Relaxed structures: amorphous SiO2/HfO2 with an oxide layer of 75% Al and 25% Th

Each slab has the added oxide between SiO2 below and HfO2 above. Learned potentials melted, quenched and relaxed it. DFT then relaxed only its middle, for up to 12 steps.

A slab (Al6Hf24O109Si24Th2), relaxed in r2SCAN:
165
Lattice="10.5 0 0 0 10.5 0 0 0 29" pbc="T T F"
O 8.869 8.301 5.382
O 10.175 5.834 5.503
O 0.759 0.532 5.64
O 6.502 7.397 5.63
O 6.655 10.052 5.632
O 0.396 3.266 5.685
O 6.299 2.237 5.769
O 8.28 4 5.784
O 0.887 8.255 5.944
Si 7.415 8.677 6.027
Si 10.03 7.358 6.07
Si 9.808 4.388 6.178
O 5.803 4.938 6.181
Si 6.811 3.659 6.375
Si 0.844 1.93 6.49
Si 6.358 0.833 6.614
Si 0.954 9.727 6.625
Si 6.037 6.415 6.825
O 2.39 1.992 7.053
O 4.859 0.7 7.33
O 2.43 9.941 7.293
O 7.738 0.859 7.512
O 4.779 7.23 7.467
O 9.678 7.114 7.633
O 10.159 9.803 7.647
O 10.222 1.77 7.69
O 7.6 8.695 7.669
Si 3.263 0.778 7.764
O 9.866 4.404 7.793
O 6.827 3.411 7.972
O 7.197 6.24 7.983
Si 9.21 0.554 8.159
Si 8.287 7.394 8.402
O 2.878 5.903 8.534
O 4.265 3.652 8.791
Si 3.914 7.117 8.81
O 1.585 3.781 8.914
Si 5.786 3.253 9.166
Si 0.098 4.332 9.213
O 3.191 0.719 9.368
Si 2.957 4.485 9.366
O 3.424 8.524 9.419
O 5.857 1.713 9.601
O 8.913 0.322 9.74
O 0.025 5.751 10.015
O 8.481 7.421 9.971
O 9.978 3.222 10.22
O 4.967 6.518 10.152
O 6.319 4.199 10.336
Si 3.524 9.912 10.264
O 0.291 8.453 10.462
Si 9.897 7.077 10.706
O 2.865 4.774 10.932
O 4.984 10.105 10.918
Si 5.645 1.097 11.07
Si 5.817 5.487 11.148
Si 8.551 0.341 11.319
O 2.353 9.956 11.411
O 7.132 1.024 11.689
Si 1.314 8.735 11.685
Si 10.108 2.947 11.795
O 4.684 2.04 11.925
O 2.048 7.363 11.87
O 9.669 1.359 11.986
O 7.179 5.818 12.006
O 8.559 9.49 12.142
O 9.718 6.972 12.299
O 4.895 4.958 12.406
O 9.224 4.066 12.531
O 1.024 2.799 12.587
Hf 3.128 5.959 12.594
Si 7.88 4.797 13.083
O 0.568 9.273 13.065
Al 9.411 8.44 13.2
O 6.969 3.45 13.476
O 4.205 7.301 13.554
Th 1.079 0.983 13.791
Th 4.634 3.025 13.837
O 2.5 4.716 14.119
O 3.342 1.151 14.265
O 8.201 5.605 14.428
O 5.963 1.202 14.501
Al 7.509 2.049 14.523
O 9.224 1.573 14.642
O 9.125 8.232 14.898
O 1.023 6.703 15.101
Al 4.898 7.345 15.118
Al 4.558 0.087 15.235
Si 1.459 5.135 15.327
O 10.448 4.496 15.515
O 5.463 5.62 15.52
O 5.49 8.993 15.611
Hf 9.374 6.51 15.748
O 1.013 1.725 15.992
O 7.678 3.106 15.982
O 2.841 9.903 15.973
O 3.544 7.014 16.241
Hf 9.731 2.75 16.285
O 4.678 3.351 16.44
Al 3.923 5.167 16.518
Hf 1.899 8.131 16.593
O 2.22 4.792 16.686
O 5.07 0.689 16.852
Al 1.969 0.628 17.036
Hf 6.553 4.486 16.994
O 8.074 5.792 17.277
O 0.749 9.874 17.313
O 0.079 7.258 17.358
O 8.067 0.395 17.509
Hf 6.257 9.657 17.577
O 7.832 8.363 17.905
O 4.782 5.301 18.012
Hf 4.731 2.012 18.218
O 9.369 2.803 18.164
Hf 9.52 9.545 18.24
O 2.869 1.421 18.28
O 6.505 3.15 18.536
O 2.409 7.902 18.482
O 5.125 8.491 18.583
Hf 7.989 1.73 19.108
O 6.104 0.624 19.249
Hf 4.317 6.81 19.206
Hf 8.116 6.792 19.195
Hf 0.844 6.754 19.274
O 9.69 5.586 19.627
O 9.764 8.158 19.635
O 9.479 0.402 19.664
O 2.578 5.743 19.725
O 6.295 6.103 19.703
O 0.909 1.703 21.299
O 4.413 1.698 21.299
O 7.918 1.702 21.303
O 4.415 6.949 21.308
O 0.913 6.954 21.311
O 7.92 6.951 21.307
O 0.916 4.426 21.507
O 4.413 4.422 21.497
O 7.918 4.425 21.502
O 0.917 9.673 21.499
O 4.418 9.671 21.493
O 7.921 9.674 21.497
Hf 2.667 0.288 21.779
Hf 6.169 0.289 21.782
Hf 9.668 0.293 21.785
Hf 2.666 5.54 21.795
Hf 6.165 5.54 21.788
Hf 9.667 5.543 21.796
Hf 0.915 2.951 22.889
Hf 4.413 2.951 22.884
Hf 7.915 2.953 22.889
Hf 0.918 8.207 22.894
Hf 4.419 8.205 22.889
Hf 7.92 8.205 22.89
O 2.663 1.658 23.25
O 6.165 1.658 23.255
O 9.665 1.66 23.26
O 2.667 4.099 23.322
O 6.162 4.1 23.312
O 9.665 4.102 23.321
O 2.667 6.912 23.265
O 6.17 6.909 23.26
O 9.667 6.913 23.269
O 2.671 9.354 23.312
O 6.169 9.352 23.311
O 9.669 9.356 23.317

A slab (Al6Hf24O109Si24Th2), relaxed in r2SCAN:
165
Lattice="10.5 0 0 0 10.5 0 0 0 29" pbc="T T F"
O 4.819 0.511 5.392
O 5.513 8.206 5.544
O 2.461 5.691 5.555
O 10.147 10.12 5.632
O 2.208 0.648 5.72
O 3.628 3.132 5.746
O 5.112 5.533 5.732
O 7.657 6.452 5.697
O 1.726 8.403 5.659
O 7.354 10.024 5.66
O 10.402 6.494 5.926
Si 5.764 9.775 5.987
Si 3.611 1.467 6.068
Si 6.106 6.777 6.136
Si 1.202 9.896 6.138
Si 3.704 4.766 6.158
Si 1.471 6.856 6.193
Si 8.765 9.824 6.476
Si 8.962 6.721 6.668
O 8.879 8.307 7.072
O 5.441 9.821 7.594
O 8.666 0.412 7.666
O 3.866 1.414 7.669
O 6.324 6.992 7.741
O 1.096 9.805 7.743
O 8.414 3.063 7.814
O 3.632 4.993 7.779
O 1.766 6.825 7.802
O 8.94 5.704 7.947
Si 5.03 0.634 8.486
O 6.371 1.542 8.536
Si 7.987 1.631 8.463
Si 3.048 6.274 8.623
Si 8.961 4.293 8.744
O 4.09 7.516 8.822
O 0.04 3.918 9.104
O 0.526 1.355 9.171
Si 5.666 7.276 9.194
Si 0.955 10.284 9.257
Si 0.781 2.76 9.925
O 10.402 9.228 9.91
O 4.672 0.188 9.967
O 8.438 1.447 10.025
O 7.912 4.322 9.984
O 2.343 3.127 10.052
O 2.533 5.86 10.074
O 5.826 5.928 10.072
O 6.329 8.453 10.101
O 2.206 10.315 10.243
O 5.133 3.536 10.563
Si 6.426 4.59 10.748
Si 3.525 0.169 11.12
Si 3.629 3.167 11.069
O 10.394 2.606 11.332
Si 9.188 1.491 11.431
O 8.536 8.239 11.499
Si 9.956 9.023 11.454
Si 2.141 5.785 11.633
Si 6.951 8.642 11.602
O 3.585 1.696 11.706
O 0.615 5.402 11.851
O 9.781 0.095 11.981
O 3.179 4.433 12.095
O 6.966 4.64 12.233
O 6.889 10.169 12.164
O 3.628 9.62 12.29
O 2.797 6.906 12.538
O 6.207 7.616 12.6
O 0.468 8.577 12.59
O 8.239 1.903 12.674
Th 9.208 4.574 12.839
Si 7.268 0.701 13.402
Al 2.91 8.444 13.377
O 1.408 1.251 13.802
Al 3.772 4.673 13.831
O 6.041 1.579 13.859
Si 5.567 7.166 14.016
O 5.175 5.616 14.092
Hf 0.468 10.14 14.123
O 3.572 2.94 14.168
O 10.376 3.483 14.223
O 8.639 5.764 14.549
O 4.293 8.077 14.467
O 7.996 10.374 14.58
O 1.936 9.07 14.695
O 2.397 5.115 14.779
Al 4.802 1.939 14.943
Hf 1.581 2.895 14.936
O 6.53 7.645 15.24
O 10.16 0.36 15.824
O 4.447 0.517 15.932
Hf 8.12 6.737 16.079
O 9.36 8.339 16.284
Al 8.565 10.01 16.276
O 4.818 3.002 16.368
Al 2.238 5.469 16.463
O 1.943 1.701 16.68
O 1.179 4.071 16.688
Th 4.869 8.96 16.7
O 6.968 9.467 17.208
O 7.154 3.17 17.546
O 3.677 5.483 17.512
O 6.743 6.096 17.511
O 1.332 6.6 17.529
Hf 3.734 1.76 17.628
O 9.372 6.071 17.602
Hf 0.364 0.853 17.736
Hf 5.523 4.304 17.838
Al 10.46 7.884 17.768
O 1.031 9.37 17.806
O 8.991 0.116 17.993
O 9.891 2.574 18.344
Hf 0.046 4.507 18.292
O 4.079 10.476 18.423
O 3.725 8 18.525
O 4.293 3.13 18.862
O 9.156 8.059 19.051
Hf 7.996 2.777 19.226
Hf 2.703 6.357 19.202
Hf 7.728 9.608 19.229
Hf 7.913 6.274 19.252
Hf 2.48 9.552 19.276
O 1.493 0.835 19.472
O 9.044 4.574 19.635
O 1.456 4.749 19.617
O 7.007 0.984 19.704
O 6.543 4.544 19.684
O 6.66 7.938 19.725
O 1.449 7.838 19.788
O 2.647 2.719 21.356
O 7.9 2.72 21.374
O 2.643 6.218 21.355
O 7.895 6.223 21.373
O 2.648 9.732 21.357
O 7.904 9.729 21.374
O 0.117 2.719 21.56
O 5.374 2.722 21.566
O 0.115 6.218 21.556
O 5.369 6.223 21.559
O 0.12 9.721 21.561
O 5.375 9.724 21.565
Hf 1.235 0.971 21.842
Hf 1.231 4.469 21.839
Hf 1.23 7.97 21.838
Hf 6.489 0.973 21.859
Hf 6.485 4.472 21.856
Hf 6.484 7.972 21.857
Hf 3.894 2.721 22.946
Hf 3.893 6.221 22.944
Hf 3.897 9.724 22.945
Hf 9.152 2.717 22.956
Hf 9.149 6.217 22.955
Hf 9.154 9.72 22.957
O 2.604 0.976 23.317
O 7.858 0.972 23.335
O 2.6 4.473 23.313
O 7.854 4.471 23.33
O 2.601 7.973 23.307
O 7.854 7.972 23.33
O 5.044 0.971 23.378
O 10.301 0.968 23.377
O 5.04 4.474 23.374
O 10.297 4.468 23.374
O 5.039 7.972 23.375
O 10.297 7.966 23.372

A slab (Al6Hf24O109Si24Th2), relaxed in r2SCAN:
165
Lattice="10.5 0 0 0 10.5 0 0 0 29" pbc="T T F"
O 3.032 5.545 5.426
O 3.666 2.724 5.503
O 1.016 7.548 5.46
O 8.821 7.913 5.727
O 10.329 9.98 5.651
O 4.324 0.111 5.887
O 6.169 8.656 5.851
O 1.853 0.997 6.034
O 9.912 2.078 6.147
O 6.963 6.157 6.091
Si 2.386 6.914 6.108
O 3.54 8.05 6.089
Si 10.304 8.427 6.129
Si 3.625 4.202 6.192
Si 3.38 1.358 6.354
Si 7.364 7.682 6.395
Si 4.714 9.126 6.432
Si 0.332 0.782 6.47
O 7.902 3.769 6.579
O 5.187 4.408 6.56
O 10.488 4.592 6.871
Si 6.7 4.818 6.937
Si 9.413 3.357 7.015
O 2.556 3.998 7.416
O 1.871 6.428 7.592
Si 1.29 4.928 7.828
O 10.494 8.426 7.76
O 3.558 1.579 7.961
O 7.48 7.823 7.994
O 4.841 9.188 8.033
O 0.295 0.471 8.073
O 6.757 5.049 8.548
O 9.469 2.91 8.575
Si 10.331 9.633 8.849
O 4.723 3.605 9.175
Si 4.281 2.038 9.315
O 0.816 4.605 9.352
O 8.801 9.651 9.369
Si 7.714 8.434 9.485
Si 4.996 9.733 9.546
O 5.348 0.829 9.573
Si 10.383 3.351 9.845
Si 6.043 4.29 9.767
O 0.923 9.405 10
O 6.31 8.959 10.112
O 6.986 3.102 10.29
O 0.824 2.183 10.422
O 3.615 9.442 10.363
O 8.346 7.358 10.544
O 3.392 2.087 10.629
O 5.714 5.236 11.044
O 9.393 3.678 11.077
Si 2.132 9.495 11.062
Si 2.039 1.934 11.463
Si 7.993 3.022 11.539
O 1.984 0.38 11.922
O 8 1.548 12.105
O 1.877 8.294 12.096
Si 8.472 7.239 12.166
Si 6.342 5.305 12.539
O 9.419 5.99 12.63
O 2.131 2.945 12.7
O 7.395 4.031 12.72
O 7.001 6.764 12.731
O 8.957 8.595 12.864
Al 7.228 0.76 13.42
O 6.175 9.886 13.399
Al 1.994 4.22 13.844
O 5.362 5.034 13.78
O 2.544 5.929 13.854
O 3.998 8.272 13.914
Hf 1.807 7.85 13.983
Si 9.763 5.593 14.194
O 6.348 2.129 14.339
O 0.349 4.41 14.313
Al 9.583 9.238 14.33
O 8.615 0.316 14.424
Si 5.106 9.336 14.458
O 0.837 9.734 14.575
O 10.437 7.061 14.664
Al 7.367 3.545 15.036
O 8.457 4.967 15.018
O 4.458 0.219 15.094
O 3.16 3.713 15.165
Hf 4.523 2.162 15.321
Th 4.292 6.211 15.32
O 5.785 8.404 15.693
O 2.579 7.717 15.914
Al 1.129 0.308 15.96
O 2.369 1.55 16.078
O 9.28 9.197 16.089
Al 8.635 0.528 16.153
O 8.224 2.367 16.216
O 5.944 3.79 16.216
O 10.266 1.15 16.898
Hf 2.389 3.299 17.243
O 3.473 4.986 17.32
O 7.438 10.271 17.346
O 4.465 2.481 17.429
O 1.112 9.687 17.423
O 0.563 4.15 17.468
O 0.715 7.05 17.627
O 4.434 7.174 17.613
O 7.785 7.334 17.608
Hf 6.012 8.45 17.724
O 4.186 9.624 17.65
Hf 9.361 3.112 17.756
Hf 2.564 8.225 17.805
Hf 9.625 8.201 17.75
Si 6.03 3.358 17.864
O 7.578 4.19 17.986
O 2.048 1.799 18.726
O 6.477 1.94 18.666
Hf 0.646 0.424 19.023
Th 4.132 0.746 18.993
Hf 0.737 5.62 19.104
Hf 4.121 5.763 19.097
Hf 7.773 5.895 19.139
Hf 7.72 0.473 19.163
O 9.383 1.688 19.192
O 5.47 4.168 19.229
O 9.445 9.587 19.342
O 6.013 6.83 19.392
O 9.504 6.849 19.433
O 2.459 6.919 19.397
O 9.521 4.341 19.543
O 6.065 9.698 19.527
O 2.399 4.333 19.556
O 2.333 9.721 19.592
O 0.669 0.208 21.216
O 4.176 0.209 21.211
O 7.679 0.204 21.22
O 0.665 5.455 21.217
O 4.175 5.455 21.213
O 7.671 5.454 21.216
O 0.669 2.93 21.405
O 4.172 2.933 21.406
O 7.67 2.926 21.406
O 0.673 8.183 21.408
O 4.177 8.185 21.396
O 7.679 8.18 21.408
Hf 9.419 4.049 21.698
Hf 2.42 4.051 21.698
Hf 5.923 4.051 21.7
Hf 2.426 9.302 21.695
Hf 5.93 9.302 21.695
Hf 9.426 9.303 21.706
Hf 0.672 1.466 22.797
Hf 4.173 1.467 22.795
Hf 7.672 1.466 22.801
Hf 0.67 6.716 22.797
Hf 4.173 6.72 22.79
Hf 7.672 6.714 22.798
O 2.428 0.178 23.162
O 5.924 0.179 23.164
O 9.427 0.177 23.177
O 2.421 2.619 23.225
O 5.921 2.62 23.23
O 9.42 2.618 23.226
O 2.421 5.43 23.163
O 5.924 5.429 23.169
O 9.421 5.425 23.169
O 2.427 7.869 23.219
O 5.921 7.87 23.22
O 9.423 7.867 23.233

A slab (Al6Hf24O109Si24Th2), relaxed in r2SCAN:
165
Lattice="10.5 0 0 0 10.5 0 0 0 29" pbc="T T F"
O 9.397 2.346 5.332
O 8.346 4.826 5.339
O 0.727 4.237 5.365
Si 9.644 3.925 5.733
O 1.41 1.772 5.801
O 10.32 10.194 5.822
O 6.551 6.678 5.945
O 3.377 3.662 6.009
Si 10.37 1.303 6.118
Si 1.814 3.294 6.212
O 2.364 9.515 6.326
Si 7.235 5.285 6.455
O 6.019 4.172 6.6
O 4.699 8.564 6.551
Si 0.819 9.331 6.777
O 4.219 6.012 6.87
Si 5.361 7.169 6.937
Si 4.443 4.417 6.993
O 0.429 7.787 7.106
O 9.6 4.135 7.32
Si 3.451 9.07 7.455
O 9.992 1.498 7.699
O 1.483 3.366 7.81
O 7.773 5.666 7.965
O 2.749 7.837 8.292
O 0.869 9.965 8.277
Si 0.24 4.218 8.439
O 4.112 3.984 8.517
Si 1.226 7.245 8.454
O 5.928 7.349 8.465
O 4.053 10.207 8.457
O 0.948 5.666 8.55
Si 10.428 0.563 8.952
Si 7.193 6.619 9.151
O 8.29 7.733 9.509
O 0.458 7.896 9.691
O 9.335 10.133 9.726
Si 4.653 0.402 9.81
O 4.023 1.878 9.829
O 0.859 1.368 9.945
O 10.076 3.862 9.894
Si 3.766 3.448 9.988
O 6.266 0.659 10.12
Si 9.529 8.542 10.109
O 6.731 5.849 10.495
O 2.262 3.47 10.694
O 4.571 4.411 10.986
O 4.054 9.982 10.978
O 8.097 2.592 11.056
Si 1.49 2.123 11.188
Si 6.924 1.46 11.416
Si 9.4 3.545 11.368
Si 5.677 5.41 11.656
O 9.72 8.298 11.675
O 1.739 9.182 11.926
O 2.445 1.218 12.086
O 5.616 2.188 12.096
O 0.117 2.499 12.1
O 1.433 6.546 12.248
Si 3 10.165 12.22
Si 0.713 7.998 12.31
O 9.278 4.75 12.405
O 4.818 6.556 12.391
O 7.511 0.546 12.59
O 6.397 4.502 12.813
O 7.565 7.273 13.285
Si 5.654 3.168 13.393
O 3.88 9.758 13.475
Th 2.611 5.425 13.796
O 0.155 8.062 13.832
Th 5.617 8.296 13.788
Al 0.238 1.85 13.935
Hf 9.043 6.241 13.944
O 4.246 3.611 14.092
O 1.02 0.345 14.162
Al 7.531 0.977 14.319
O 1.173 3.235 14.476
O 6.34 2.335 14.626
O 9.147 1.616 14.736
O 3.663 7.093 14.815
Al 0.543 9.396 14.906
O 7.026 9.876 14.914
O 0.611 5.691 15.092
O 8.005 5.246 15.291
O 9.2 7.391 15.806
O 6.456 7.459 15.808
O 9.696 9.857 15.904
O 1.477 8.366 16.038
Al 3.199 8.092 16.177
O 4.162 9.55 16.173
Hf 4.663 3.197 16.252
Hf 0.997 3.885 16.344
O 2.97 4.569 16.255
O 5.688 4.867 16.294
Si 6.901 5.915 16.287
O 3.128 1.731 16.38
Hf 8 8.91 16.408
Al 0.307 7.048 16.478
Al 9.485 0.987 16.58
Si 3.989 0.453 16.937
O 10.173 2.552 17.028
O 7.825 0.653 17.087
O 5.373 1.325 17.235
O 0.893 5.643 17.484
O 7.306 6.308 17.806
O 3.346 7.311 17.77
O 10.398 0.356 18.172
O 10.33 7.724 18.172
Hf 2.945 5.267 18.314
O 3.384 0.098 18.416
O 1.78 3.464 18.434
O 4.283 3.724 18.36
O 7.959 9.089 18.529
Hf 6.839 0.49 18.843
O 9.613 4.107 19.12
Hf 10.386 2.283 19.163
O 5.59 9.255 19.165
Hf 3.406 2.069 19.265
Hf 10.324 5.863 19.287
Hf 6.841 7.499 19.334
Hf 3.661 8.542 19.419
Hf 10.404 9.289 19.363
O 1.748 9.042 19.702
O 8.57 1.218 19.784
O 1.782 6.057 19.846
O 4.967 6.775 19.789
O 1.596 1.439 19.919
O 5.231 1.388 19.856
O 8.64 6.734 19.954
O 3.398 2.644 21.455
O 6.898 2.646 21.456
O 10.392 2.648 21.457
O 3.397 7.896 21.467
O 6.899 7.898 21.468
O 10.39 7.899 21.469
O 3.399 0.117 21.652
O 6.9 0.118 21.655
O 10.399 0.119 21.655
O 3.4 5.37 21.659
O 6.901 5.371 21.66
O 10.4 5.372 21.663
Hf 1.649 1.233 21.938
Hf 5.151 1.232 21.938
Hf 8.649 1.236 21.941
Hf 1.65 6.485 21.952
Hf 5.152 6.484 21.952
Hf 8.649 6.488 21.955
Hf 3.4 3.895 23.041
Hf 6.901 3.895 23.043
Hf 10.4 3.897 23.044
Hf 3.4 9.151 23.047
Hf 6.9 9.15 23.05
Hf 10.399 9.152 23.051
O 1.649 2.603 23.409
O 5.149 2.602 23.41
O 8.648 2.603 23.416
O 1.647 7.856 23.422
O 5.149 7.855 23.424
O 8.647 7.856 23.43
O 1.653 5.043 23.475
O 5.15 5.042 23.474
O 8.651 5.044 23.476
O 1.651 10.298 23.469
O 5.148 10.298 23.47
O 8.65 10.299 23.472

A slab (Al6Hf24O109Si24Th2), relaxed in r2SCAN:
165
Lattice="10.5 0 0 0 10.5 0 0 0 29" pbc="T T F"
O 9.19 0.723 5.298
O 6.332 1.3 5.277
O 3.861 0.31 5.441
O 1.359 10.039 5.524
O 3.289 8.157 5.704
O 3.444 5.372 5.857
Si 7.74 1.018 6.052
Si 4.929 1.329 6.131
Si 2.856 9.693 6.087
Si 10.483 0.13 6.169
O 4.402 2.863 6.211
Si 3.821 6.833 6.484
O 5.456 6.79 6.501
Si 3.469 4.04 6.807
O 7.414 4.981 6.77
O 7.447 10.14 6.834
O 1.947 3.514 6.856
O 8.003 7.577 6.867
O 0.426 1.409 7.039
O 7.867 2.301 7.038
O 9.841 3.925 7.005
O 9.927 9.384 7.043
Si 6.879 6.454 7.195
Si 0.567 2.962 7.431
Si 8.284 3.799 7.466
Si 8.409 9.022 7.472
O 5.157 0.792 7.665
O 3.045 9.826 7.717
O 3.082 6.84 7.962
O 3.98 4.497 8.312
O 5.314 8.679 8.485
Si 4.472 10.071 8.49
O 6.716 6.516 8.815
O 0.556 2.949 9.049
O 8.104 3.951 9.058
O 8.279 9.181 9.064
Si 3.26 5.858 9.199
Si 5.713 7.491 9.601
O 2.133 0.923 9.942
O 1.757 6.053 9.974
O 4.459 10.461 10.039
O 4.425 6.587 10.107
Si 1.38 2.323 10.282
O 9.696 7.52 10.519
Si 8.311 8.475 10.535
Si 8.465 4.294 10.572
O 9.949 4.977 10.728
Si 0.338 6.331 10.815
O 6.758 7.941 10.758
O 2.47 3.445 10.877
Si 3.214 0.287 11.006
O 8.505 2.86 11.304
O 7.336 5.164 11.348
O 0.457 1.836 11.522
O 8.335 9.502 11.799
O 3.604 1.502 12.012
O 2.962 9.564 12.002
Si 3.141 3.017 12.327
O 0.795 6.567 12.409
O 7.184 1.175 12.78
Si 8.172 2.464 12.821
O 5.719 9.57 12.916
Si 7.251 10.007 12.93
Si 7.223 5.293 12.988
Si 0.541 1.915 13.128
O 4.33 3.543 13.231
O 1.724 3.133 13.296
O 8.573 6.047 13.43
Al 4.05 9.535 13.437
O 7.277 3.669 13.485
O 9.563 2.309 13.622
O 5.934 5.943 13.62
Al 2.09 7.075 13.713
Al 10.196 6.072 13.838
O 1.126 0.732 13.986
O 2.758 5.502 14.052
O 3.462 8.039 14.171
O 7.908 9.69 14.374
O 3.912 0.482 14.525
Th 5.491 2.233 14.758
Al 1.884 4.158 14.878
O 0.191 4.79 14.936
O 0.677 7.214 14.855
Al 2.329 0.869 15.252
O 7.473 1.566 15.384
Th 4.683 6.141 15.456
Si 7.688 0.007 15.779
O 2.46 2.642 15.793
O 5.652 3.998 16.06
Al 0.7 6.118 16.316
O 5.998 7.434 16.438
O 2.097 10.089 16.369
O 2.19 5.112 16.466
O 6.284 10.164 16.534
O 8.955 10.148 16.721
O 0.645 7.633 17.628
O 10.384 5.371 17.66
O 3.845 7.521 17.727
O 4.282 2.368 17.877
Hf 2.558 3.59 17.854
O 4.196 4.919 17.94
O 7.619 5.127 17.913
Hf 5.716 8.785 17.891
Hf 2.333 8.933 17.858
O 7.648 2.569 18.002
O 0.552 2.746 18.021
Hf 5.953 3.887 18.158
Hf 9.55 9.052 18.246
O 7.713 8.154 18.266
Hf 9.241 3.902 18.358
O 3.89 9.966 18.555
O 0.951 10.026 18.847
O 6.133 0.01 19.284
O 2.164 5.049 19.372
Hf 4.006 6.327 19.423
O 9.188 0.091 19.47
Hf 4.341 1.145 19.455
Hf 0.508 1.336 19.481
Hf 7.588 1.265 19.514
Hf 0.57 6.344 19.459
Hf 7.559 6.475 19.46
O 5.869 5.26 19.704
O 2.428 2.144 19.784
O 5.694 7.728 19.814
O 5.87 2.542 19.945
O 9.308 5.204 19.891
O 2.294 7.644 19.894
O 9.518 7.755 19.924
O 9.36 2.556 19.982
O 0.604 1.329 21.584
O 4.1 1.33 21.586
O 7.603 1.33 21.585
O 0.604 6.58 21.588
O 4.101 6.579 21.589
O 7.599 6.581 21.589
O 0.601 3.851 21.777
O 4.102 3.852 21.782
O 7.602 3.852 21.78
O 0.601 9.101 21.779
O 4.104 9.104 21.778
O 7.601 9.101 21.783
Hf 2.351 2.734 22.07
Hf 5.851 2.735 22.07
Hf 9.351 2.734 22.069
Hf 2.352 7.984 22.073
Hf 5.85 7.983 22.075
Hf 9.351 7.984 22.074
Hf 0.602 0.069 23.166
Hf 4.103 0.069 23.167
Hf 7.602 0.067 23.168
Hf 0.602 5.317 23.167
Hf 4.101 5.318 23.171
Hf 7.602 5.318 23.168
O 2.35 1.358 23.542
O 5.852 1.352 23.537
O 9.351 1.354 23.538
O 2.351 6.608 23.545
O 5.848 6.603 23.545
O 9.352 6.605 23.543
O 2.349 4.166 23.596
O 5.852 4.162 23.599
O 9.352 4.164 23.597
O 2.353 9.418 23.595
O 5.851 9.412 23.604
O 9.352 9.414 23.6

A slab (Al6Hf24O109Si24Th2), relaxed in r2SCAN:
165
Lattice="10.5 0 0 0 10.5 0 0 0 29" pbc="T T F"
O 3.067 4.83 5.359
O 4.667 7.1 5.428
O 5.625 4.54 5.479
O 2.52 8.545 5.555
O 5.421 1.825 5.74
O 1.335 2.779 5.769
O 0.708 10.421 5.812
Si 4.436 5.567 5.873
O 0.04 7.7 5.889
O 4.965 9.688 5.872
O 9.241 5.176 6
O 7.597 3.036 6.238
Si 4.02 8.399 6.164
O 3.071 0.876 6.261
Si 5.995 3.208 6.344
Si 1.106 8.886 6.272
Si 1.522 1.25 6.375
Si 2.011 4.146 6.401
Si 4.64 0.647 6.506
Si 10.241 6.297 6.667
O 1.077 5.396 6.855
Si 8.636 4.002 6.969
O 4.352 5.691 7.494
O 9.753 3.099 7.71
O 2.792 3.655 7.755
O 3.855 8.33 7.793
O 1.115 1.322 7.92
O 5.402 3.393 7.869
O 1.316 8.785 7.899
O 5.012 0.699 8.09
O 7.817 4.798 8.125
O 9.558 6.74 8.087
Si 4.153 4.334 8.353
Si 10.461 2.067 8.728
Si 2.661 8.774 8.816
Si 8.626 5.834 9.055
O 2.931 10.286 9.291
Si 4.464 0.236 9.518
O 9.57 1.028 9.595
O 0.725 2.957 9.847
O 4.189 4.579 9.95
O 9.613 4.954 9.974
O 7.613 6.576 10.062
O 2.529 7.878 10.123
O 5.302 9.495 10.236
O 1.754 5.267 10.491
Si 0.417 4.326 10.649
O 4.426 1.049 10.974
O 0.089 9.481 10.982
Si 9.764 0.394 11.075
Si 3.216 5.052 11.167
O 8.284 0.096 11.649
Si 8.029 6.801 11.616
O 9.652 7.048 11.599
Si 2.872 7.862 11.689
Si 4.888 10.13 11.715
O 3.683 6.474 11.9
O 7.256 8.128 12.119
Si 10.47 8.331 12.122
O 0.009 1.309 12.178
O 0.225 4.094 12.215
O 3.72 9.116 12.296
O 3.138 4.082 12.45
O 7.635 5.615 12.625
O 1.48 7.855 12.568
O 6.115 10.292 12.749
Si 7.755 9.534 12.757
Al 1.568 3.933 13.252
O 9.443 8.924 13.261
Si 0.447 1.182 13.744
O 1.676 2.314 13.961
O 1.239 10.31 13.973
O 4.238 0.575 14.223
Si 7.826 5.434 14.253
O 7.595 9.684 14.396
O 8.535 4.038 14.542
O 1.571 5.131 14.505
Al 5.992 0.258 14.56
O 9.722 1.496 14.748
O 8.959 6.561 14.737
Al 3.229 1.864 14.842
O 6.373 5.603 14.96
O 4.644 7.799 15.137
Al 8.939 8.429 15.071
O 6.73 1.764 15.222
Th 4.121 5.482 15.156
Al 8.372 2.503 15.253
Th 2.636 9.227 15.278
O 3.893 3.338 15.47
O 0.189 8.222 15.51
Hf 0.433 6.227 15.685
O 2.54 0.877 16.134
O 2.332 6.92 16.108
O 5.757 10.187 16.26
O 7.88 8.268 16.505
Hf 5.946 8.277 16.666
O 8.274 2.656 17.03
Hf 6.32 1.527 17.292
O 0.368 5.38 17.527
O 3.727 8.775 17.465
O 4.226 5.702 17.584
O 0.759 2.716 17.799
O 0.684 0.149 17.889
O 7.845 0.38 17.902
O 8.187 5.874 17.944
Hf 2.396 1.493 18.038
O 4.431 1.018 18.077
Hf 9.604 1.582 18.188
Hf 2.671 7.086 18.194
O 0.731 7.682 18.188
O 6.055 3.291 18.487
Al 9.644 6.747 18.51
O 6.01 8.521 18.712
O 2.817 3.225 19.059
Hf 0.797 4.222 19.214
Hf 4.448 4.457 19.205
Hf 7.757 4.473 19.177
Hf 4.317 9.786 19.276
O 9.415 3.137 19.445
O 9.264 8.286 19.367
Hf 0.701 9.335 19.397
Hf 7.688 9.523 19.381
O 2.518 5.636 19.688
O 2.66 8.436 19.679
O 9.539 0.31 19.835
O 2.493 0.399 19.754
O 6.076 0.275 19.889
O 6.08 5.497 19.855
O 9.763 5.605 19.864
O 0.817 4.42 21.448
O 4.314 4.418 21.449
O 7.814 4.42 21.448
O 0.815 9.671 21.446
O 4.314 9.669 21.447
O 7.815 9.67 21.445
O 0.817 1.697 21.641
O 4.316 1.696 21.642
O 7.815 1.696 21.64
O 0.816 6.947 21.642
O 4.316 6.945 21.644
O 7.817 6.946 21.64
Hf 2.565 0.584 21.931
Hf 6.065 0.583 21.93
Hf 9.566 0.584 21.929
Hf 2.565 5.833 21.933
Hf 6.065 5.832 21.933
Hf 9.566 5.833 21.932
Hf 0.816 3.168 23.03
Hf 4.316 3.168 23.032
Hf 7.816 3.168 23.031
Hf 0.816 8.42 23.031
Hf 4.317 8.419 23.032
Hf 7.816 8.419 23.028
O 2.563 4.463 23.408
O 6.065 4.464 23.407
O 9.565 4.462 23.404
O 2.563 9.714 23.405
O 6.066 9.714 23.404
O 9.564 9.713 23.402
O 2.567 2.021 23.455
O 6.066 2.023 23.455
O 9.565 2.021 23.454
O 2.566 7.272 23.457
O 6.067 7.274 23.454
O 9.566 7.272 23.456
